Relaxed structures from a DFT study of gaseous FeCl(CO); name: carbonylchloroiron

They can include metastable forms and fragments. An ion may have rearranged or come apart. Learned potentials proposed many of the starting structures.

The neutral form of FeCl(CO) (1 C, 1 Cl, 1 Fe and 1 O atoms, quartet), relaxed in ωB97X-D3(BJ):
4
pbc="F F F"
Fe 0.425 -0.463 0.194
Cl 1.841 -1.964 0.881
C -0.764 0.816 -0.364
O -1.501 1.611 -0.711

The cation of FeCl(CO) (1 C, 1 Cl, 1 Fe and 1 O atoms, charge +1, quintet), relaxed in ωB97X-D3(BJ):
4
pbc="F F F"
Fe 0.662 -0.504 0.229
Cl 2.133 -1.85 0.752
C -0.98 0.84 -0.345
O -1.815 1.514 -0.636

The anion of FeCl(CO) (1 C, 1 Cl, 1 Fe and 1 O atoms, charge -1, triplet), relaxed in ωB97X-D3(BJ):
4
pbc="F F F"
Fe 0.399 -0.4 0.202
Cl 1.867 -1.873 0.95
C -0.741 0.743 -0.377
O -1.525 1.53 -0.774
